Relaxed structures: Cmcm AgCuS(010) on P-4m2 AlInP2(100) [zincblende (110)]

3 cells of AgCuS(010) on 4 of AlInP2(100), with [001] along [010]; the film is strained by −1.4% and −3.6% in the plane and +2.9% along its normal. The learned potential PET-MAD placed the film on the substrate, for up to three pairs of terminations. DFT then relaxed up to 6 Å on each side of the interface, with the rest of the substrate held and the rest of the film rigid, and the same atoms of each slab alone.

The interface (42 Ag, 20 Al, 42 Cu, 20 In, 40 P and 42 S atoms), relaxed in r2SCAN+rVV10:
206
Lattice="7.9992 0 0 0 11.3759 0 0 0 56" pbc="T T F"
P 1.995 3.938 6.519
P 5.995 3.938 6.519
P 1.995 9.625 6.519
P 5.995 9.625 6.519
In 3.994 5.266 7.102
In 7.994 5.266 7.102
In 3.994 10.954 7.102
In 7.994 10.954 7.102
Al 2.001 2.82 8.608
Al 6 2.82 8.608
Al 2.001 8.508 8.608
Al 6 8.508 8.608
P 0 1.528 8.657
P 3.999 1.528 8.657
P 0 7.216 8.657
P 3.999 7.216 8.657
P 2.001 4.105 10.65
P 6.001 4.105 10.65
In 0.002 5.67 10.698
In 4.002 5.67 10.698
P 2.001 9.793 10.65
P 6.001 9.793 10.65
In 0.002 11.358 10.698
In 4.002 11.358 10.698
P 0 1.55 12.665
P 4 1.55 12.665
Al 2 2.844 12.665
Al 5.999 2.844 12.665
P 0 7.238 12.665
P 4 7.238 12.665
Al 2 8.532 12.665
Al 5.999 8.532 12.665
In 0 0 14.665
In 4 0 14.665
P 2 4.138 14.665
P 5.999 4.138 14.665
In 0 5.688 14.665
In 4 5.688 14.665
P 2 9.826 14.665
P 5.999 9.826 14.665
P 0 1.55 16.665
P 4 1.55 16.665
Al 2 2.844 16.665
Al 5.999 2.844 16.665
P 0 7.238 16.665
P 4 7.238 16.665
Al 2 8.532 16.665
Al 5.999 8.532 16.665
In 0 0 18.665
In 4 0 18.665
P 2 4.138 18.665
P 5.999 4.138 18.665
In 0 5.688 18.665
In 4 5.688 18.665
P 2 9.826 18.665
P 5.999 9.826 18.665
Al 1.985 2.816 20.642
Al 6.006 2.826 20.64
Al 2.011 8.524 20.64
P 3.999 1.524 20.699
P 7.992 1.512 20.687
P 0.012 7.24 20.676
P 4.017 7.237 20.686
Al 6.019 8.537 20.667
P 1.949 4.157 22.581
P 6.026 4.163 22.594
P 1.994 9.857 22.625
In 3.971 5.629 22.653
In 7.987 5.738 22.722
P 6.042 9.788 22.69
In 4.057 11.326 22.714
In 7.994 0.045 22.773
Al 1.909 8.237 24.279
P 4.117 1.669 24.571
Al 6.207 2.883 24.578
Al 2.123 3.014 24.644
P 3.915 7.172 24.744
Al 5.924 8.474 24.668
P 0.15 1.553 24.785
P 7.932 7.191 24.854
Cu 4.328 5.319 25.854
S 6.159 4.251 26.386
Ag 7.108 0.08 26.468
S 4.001 0.928 26.564
Cu 0.026 6.006 26.711
S 5.633 9.468 26.652
Ag 2.122 4.381 26.762
Ag 1.647 1.586 27.101
Ag 3.002 7.299 27.157
Cu 4.394 3.041 27.29
Cu 3.619 9.964 27.669
Ag 7.402 8.53 28.042
S 1.04 5.642 28.735
S 1.697 9.067 28.717
S 7.72 1.525 28.839
Ag 6.486 5.49 28.838
Cu 0.835 11.039 28.783
Cu 0.584 3.514 28.855
S 4.577 7.133 29.382
S 4.43 3.354 29.505
S 4.551 10.945 29.544
Ag 6.696 10.544 30.639
Cu 4.639 1.467 30.674
Cu 4.55 5.27 30.671
Cu 4.43 9.024 30.672
Ag 6.606 7.497 30.847
Ag 2.497 3.194 30.912
Ag 6.495 3.397 30.903
Cu 0.366 1.373 31.009
Cu 0.531 5.196 31.015
Ag 2.606 6.989 30.952
Cu 0.94 9.036 30.96
Ag 2.642 11.162 31.11
S 0.533 3.315 32.297
S 0.533 7.107 32.297
S 0.533 10.899 32.297
S 4.532 1.425 32.91
S 4.532 5.216 32.91
S 4.532 9.008 32.91
Cu 4.537 3.32 34.11
Cu 4.537 7.112 34.11
Cu 4.537 10.903 34.11
Ag 2.538 1.425 34.34
Ag 6.538 1.42 34.322
Ag 2.538 5.217 34.34
Ag 6.538 5.212 34.322
Ag 2.538 9.009 34.34
Ag 6.538 9.004 34.322
Cu 0.536 3.317 34.553
Cu 0.536 7.11 34.553
Cu 0.536 10.902 34.553
S 0.533 1.419 35.753
S 0.533 5.211 35.753
S 0.533 9.003 35.753
S 4.532 3.321 36.365
S 4.532 7.113 36.365
S 4.532 10.905 36.365
Cu 4.537 1.423 37.565
Cu 4.537 5.215 37.565
Cu 4.537 9.008 37.565
Ag 2.538 3.321 37.796
Ag 6.538 3.316 37.778
Ag 2.538 7.113 37.796
Ag 6.538 7.108 37.778
Ag 2.538 10.905 37.796
Ag 6.538 10.9 37.778
Cu 0.536 1.421 38.008
Cu 0.536 5.213 38.008
Cu 0.536 9.005 38.008
S 0.533 3.315 39.208
S 0.533 7.107 39.208
S 0.533 10.899 39.208
S 4.532 1.425 39.82
S 4.532 5.216 39.82
S 4.532 9.008 39.82
Cu 4.537 3.32 41.02
Cu 4.537 7.112 41.02
Cu 4.537 10.903 41.02
Ag 6.538 1.42 41.233
Ag 6.538 5.212 41.233
Ag 6.538 9.004 41.233
Ag 2.538 1.425 41.251
Ag 2.538 5.217 41.251
Ag 2.538 9.009 41.251
Cu 0.536 3.317 41.464
Cu 0.536 7.11 41.464
Cu 0.536 10.902 41.464
S 0.533 1.419 42.664
S 0.533 5.211 42.664
S 0.533 9.003 42.664
S 4.532 3.321 43.276
S 4.532 7.113 43.276
S 4.532 10.905 43.276
Cu 4.534 1.423 44.489
Cu 4.534 5.215 44.489
Cu 4.534 9.007 44.489
Ag 6.561 3.318 44.641
Ag 6.561 7.11 44.641
Ag 6.561 10.902 44.641
Ag 2.516 3.317 44.663
Ag 2.516 7.109 44.663
Ag 2.516 10.901 44.663
Cu 0.538 1.421 44.915
Cu 0.538 5.213 44.915
Cu 0.538 9.005 44.915
S 0.531 3.316 46.111
S 0.531 7.108 46.111
S 0.531 10.9 46.111
S 4.54 1.421 46.779
S 4.54 5.213 46.779
S 4.54 9.005 46.779
Cu 4.524 3.317 47.694
Cu 4.524 7.109 47.694
Cu 4.524 10.901 47.694
Ag 2.505 1.424 48.162
Ag 6.574 1.425 48.159
Ag 2.505 5.216 48.162
Ag 6.574 5.217 48.159
Ag 2.505 9.008 48.162
Ag 6.574 9.009 48.159
Cu 0.538 3.319 48.426
Cu 0.538 7.111 48.426
Cu 0.538 10.903 48.426
S 0.54 1.422 49.596
S 0.54 5.214 49.596
S 0.54 9.006 49.596

The strained slab of Cmcm AgCuS(010) alone (42 Ag, 42 Cu and 42 S atoms), relaxed in r2SCAN+rVV10:
126
Lattice="7.9992 0 0 0 11.3759 0 0 0 38.4" pbc="T T F"
S 6.392 5.296 7.133
Cu 5.023 3.67 7.49
S 3.648 2.025 7.619
Cu 5.257 7.032 7.728
S 4.284 8.896 8.128
Ag 2.656 3.955 8.832
Cu 7.77 5.289 8.769
Ag 2.881 6.911 9.038
Ag 5.59 1.508 9.07
Ag 6.452 8.898 9.399
Ag 2.381 1.166 9.643
Ag 5.26 5.185 9.626
Cu 2.85 9.531 9.85
S 7.735 1.373 10.336
S 1.226 5.396 10.335
S 0.784 8.662 10.321
Cu 0.491 10.756 10.301
Cu 0.608 3.33 10.453
S 4.46 10.897 10.935
S 4.561 3.218 11.199
S 4.562 7.127 11.263
Cu 4.677 1.255 12.348
Cu 4.536 5.159 12.308
Cu 4.386 9.121 12.313
Ag 6.567 10.563 12.369
Ag 2.443 11.125 12.382
Ag 2.526 2.959 12.521
Ag 6.63 7.114 12.48
Cu 0.219 1.327 12.621
Ag 6.533 3.451 12.62
Cu 0.745 5.114 12.625
Cu 0.695 8.95 12.58
Ag 2.709 7.061 12.889
S 0.551 3.234 13.94
S 0.551 7.026 13.94
S 0.551 10.818 13.94
S 4.549 1.343 14.552
S 4.549 5.135 14.552
S 4.549 8.927 14.552
Cu 4.555 3.238 15.752
Cu 4.555 7.03 15.752
Cu 4.555 10.822 15.752
Ag 2.556 1.343 15.983
Ag 6.556 1.339 15.965
Ag 2.556 5.135 15.983
Ag 6.556 5.131 15.965
Ag 2.556 8.927 15.983
Ag 6.556 8.923 15.965
Cu 0.554 3.236 16.195
Cu 0.554 7.028 16.195
Cu 0.554 10.82 16.195
S 0.551 1.338 17.395
S 0.551 5.13 17.395
S 0.551 8.922 17.395
S 4.549 3.239 18.008
S 4.549 7.031 18.008
S 4.549 10.823 18.008
Cu 4.555 1.342 19.207
Cu 4.555 5.134 19.207
Cu 4.555 8.926 19.207
Ag 2.556 3.239 19.438
Ag 6.556 3.235 19.42
Ag 2.556 7.031 19.438
Ag 6.556 7.027 19.42
Ag 2.556 10.823 19.438
Ag 6.556 10.819 19.42
Cu 0.554 1.34 19.651
Cu 0.554 5.132 19.651
Cu 0.554 8.924 19.651
S 0.551 3.234 20.851
S 0.551 7.026 20.851
S 0.551 10.818 20.851
S 4.549 1.343 21.463
S 4.549 5.135 21.463
S 4.549 8.927 21.463
Cu 4.555 3.238 22.663
Cu 4.555 7.03 22.663
Cu 4.555 10.822 22.663
Ag 2.556 1.343 22.894
Ag 6.556 1.339 22.876
Ag 2.556 5.135 22.894
Ag 6.556 5.131 22.876
Ag 2.556 8.927 22.894
Ag 6.556 8.923 22.876
Cu 0.554 3.236 23.106
Cu 0.554 7.028 23.106
Cu 0.554 10.82 23.106
S 0.551 1.338 24.306
S 0.551 5.13 24.306
S 0.551 8.922 24.306
S 4.549 3.239 24.918
S 4.549 7.031 24.918
S 4.549 10.823 24.918
Cu 4.552 1.341 26.131
Cu 4.552 5.133 26.131
Cu 4.552 8.925 26.131
Ag 2.533 3.236 26.305
Ag 6.578 3.237 26.283
Ag 2.533 7.028 26.305
Ag 6.578 7.029 26.283
Ag 2.533 10.82 26.305
Ag 6.578 10.821 26.283
Cu 0.556 1.34 26.557
Cu 0.556 5.132 26.557
Cu 0.556 8.924 26.557
S 0.548 3.235 27.753
S 0.548 7.027 27.753
S 0.548 10.819 27.753
S 4.558 1.34 28.422
S 4.558 5.132 28.422
S 4.558 8.924 28.422
Cu 4.542 3.236 29.336
Cu 4.542 7.028 29.336
Cu 4.542 10.82 29.336
Ag 2.522 1.343 29.804
Ag 6.592 1.344 29.802
Ag 2.522 5.135 29.804
Ag 6.592 5.136 29.802
Ag 2.522 8.927 29.804
Ag 6.592 8.928 29.802
Cu 0.556 3.238 30.069
Cu 0.556 7.03 30.069
Cu 0.556 10.822 30.069
S 0.558 1.341 31.238
S 0.558 5.133 31.238
S 0.558 8.925 31.238

The interface (42 Ag, 20 Al, 42 Cu, 20 In, 40 P and 42 S atoms), relaxed in r2SCAN+rVV10:
206
Lattice="7.9992 0 0 0 11.3759 0 0 0 57.6" pbc="T T F"
P 3.997 1.447 7.114
P 7.996 1.447 7.114
P 3.997 7.135 7.114
P 7.996 7.135 7.114
Al 1.998 2.474 7.788
Al 5.997 2.474 7.788
Al 1.998 8.162 7.788
Al 5.997 8.162 7.788
In 0.002 0.021 9.239
In 4.001 0.021 9.239
In 0.002 5.709 9.239
In 4.001 5.709 9.239
P 2 4.163 9.406
P 6 4.163 9.406
P 2 9.851 9.406
P 6 9.851 9.406
P 0.001 1.526 11.326
P 4.001 1.526 11.326
P 0.001 7.214 11.326
P 4.001 7.214 11.326
Al 2.001 2.829 11.383
Al 6.001 2.829 11.383
Al 2.001 8.517 11.383
Al 6.001 8.517 11.383
In 0 0 13.355
In 4 0 13.355
P 2 4.138 13.355
P 5.999 4.138 13.355
In 0 5.688 13.355
In 4 5.688 13.355
P 2 9.826 13.355
P 5.999 9.826 13.355
P 0 1.55 15.355
P 4 1.55 15.355
Al 2 2.844 15.355
Al 5.999 2.844 15.355
P 0 7.238 15.355
P 4 7.238 15.355
Al 2 8.532 15.355
Al 5.999 8.532 15.355
In 0 0 17.355
In 4 0 17.355
P 2 4.138 17.355
P 5.999 4.138 17.355
In 0 5.688 17.355
In 4 5.688 17.355
P 2 9.826 17.355
P 5.999 9.826 17.355
P 0 1.55 19.355
P 4 1.55 19.355
Al 2 2.844 19.355
Al 5.999 2.844 19.355
P 0 7.238 19.355
P 4 7.238 19.355
Al 2 8.532 19.355
Al 5.999 8.532 19.355
In 4.006 0.023 21.345
In 7.994 5.683 21.347
P 2.011 9.857 21.325
In 7.995 0.013 21.367
P 1.987 4.128 21.351
P 6.009 4.117 21.366
In 3.999 5.659 21.363
P 5.988 9.833 21.363
P 7.993 7.308 23.283
Al 2.059 8.483 23.26
Al 5.901 8.453 23.313
P 0.026 1.543 23.411
P 3.995 1.644 23.355
Al 6.042 2.849 23.395
Al 1.979 2.938 23.419
P 3.968 7.107 23.409
In 3.957 11.125 24.914
In 0.053 11.1 25.136
P 6.023 4.37 25.223
In 0.145 5.782 25.268
P 2.057 9.629 25.314
P 2.013 4.114 25.439
P 5.948 9.709 25.36
In 3.913 5.809 25.703
Ag 5.454 7.74 27.031
S 6.042 3.659 27.27
S 0.035 7.155 27.378
Ag 2.585 8.402 27.386
Ag 1.644 2.901 27.534
S 7.998 0.141 27.58
Ag 5.315 10.512 27.707
Cu 7.13 2.044 28.191
Cu 7.782 9.249 28.156
Cu 6.736 5.537 28.267
Cu 3.88 6.112 28.338
Ag 2.195 0.101 28.459
S 2.723 4.355 29.523
Cu 3.274 2.293 29.615
S 4.317 0.392 29.688
S 3.12 7.642 29.799
Cu 3.683 9.686 29.753
Ag 5.203 4.158 29.966
S 7.338 2.089 30.447
S 7.317 9.612 30.359
S 7.159 5.899 30.451
Ag 1.438 5.889 31.403
Cu 7.263 0.125 31.57
Cu 7.398 4.004 31.601
Cu 7.452 7.794 31.613
Ag 1.439 9.826 31.553
Ag 1.407 1.84 31.675
Cu 3.586 0.116 31.915
Cu 3.228 3.925 31.853
Cu 3.258 7.754 32.025
Ag 5.405 9.441 31.966
Ag 5.446 2.167 32.099
Ag 5.407 6.012 32.154
S 3.277 2.057 33.222
S 3.277 5.849 33.222
S 3.277 9.641 33.222
S 7.276 0.167 33.834
S 7.276 3.959 33.834
S 7.276 7.751 33.834
Cu 7.282 2.062 35.034
Cu 7.282 5.854 35.034
Cu 7.282 9.646 35.034
Ag 1.283 0.162 35.247
Ag 1.283 3.954 35.247
Ag 1.283 7.746 35.247
Ag 5.282 0.167 35.265
Ag 5.282 3.959 35.265
Ag 5.282 7.751 35.265
Cu 3.28 2.06 35.477
Cu 3.28 5.852 35.477
Cu 3.28 9.644 35.477
S 3.277 0.161 36.677
S 3.277 3.953 36.677
S 3.277 7.745 36.677
S 7.276 2.063 37.289
S 7.276 5.855 37.289
S 7.276 9.646 37.289
Cu 7.282 0.166 38.489
Cu 7.282 3.958 38.489
Cu 7.282 7.75 38.489
Ag 1.283 2.058 38.702
Ag 5.282 2.063 38.72
Ag 1.283 5.85 38.702
Ag 5.282 5.855 38.72
Ag 1.283 9.642 38.702
Ag 5.282 9.647 38.72
Cu 3.28 0.164 38.932
Cu 3.28 3.956 38.932
Cu 3.28 7.748 38.932
S 3.277 2.057 40.133
S 3.277 5.849 40.133
S 3.277 9.641 40.133
S 7.276 0.167 40.745
S 7.276 3.959 40.745
S 7.276 7.751 40.745
Cu 7.282 2.062 41.945
Cu 7.282 5.854 41.945
Cu 7.282 9.646 41.945
Ag 1.283 0.162 42.157
Ag 5.282 0.167 42.175
Ag 1.283 3.954 42.157
Ag 5.282 3.959 42.175
Ag 1.283 7.746 42.157
Ag 5.282 7.751 42.175
Cu 3.28 2.06 42.388
Cu 3.28 5.852 42.388
Cu 3.28 9.644 42.388
S 3.277 0.161 43.588
S 3.277 3.953 43.588
S 3.277 7.745 43.588
S 7.276 2.063 44.2
S 7.276 5.855 44.2
S 7.276 9.646 44.2
Cu 7.278 0.165 45.413
Cu 7.278 3.957 45.413
Cu 7.278 7.749 45.413
Ag 1.305 2.06 45.565
Ag 5.26 2.059 45.587
Ag 1.305 5.852 45.565
Ag 5.26 5.851 45.587
Ag 1.305 9.644 45.565
Ag 5.26 9.643 45.587
Cu 3.282 0.163 45.839
Cu 3.282 3.955 45.839
Cu 3.282 7.747 45.839
S 3.275 2.058 47.035
S 3.275 5.85 47.035
S 3.275 9.642 47.035
S 7.284 0.163 47.704
S 7.284 3.955 47.704
S 7.284 7.747 47.704
Cu 7.268 2.059 48.618
Cu 7.268 5.851 48.618
Cu 7.268 9.643 48.618
Ag 1.319 0.167 49.084
Ag 5.249 0.166 49.086
Ag 1.319 3.959 49.084
Ag 5.249 3.958 49.086
Ag 1.319 7.751 49.084
Ag 5.249 7.75 49.086
Cu 3.283 2.061 49.35
Cu 3.283 5.853 49.35
Cu 3.283 9.645 49.35
S 3.284 0.164 50.52
S 3.284 3.956 50.52
S 3.284 7.748 50.52
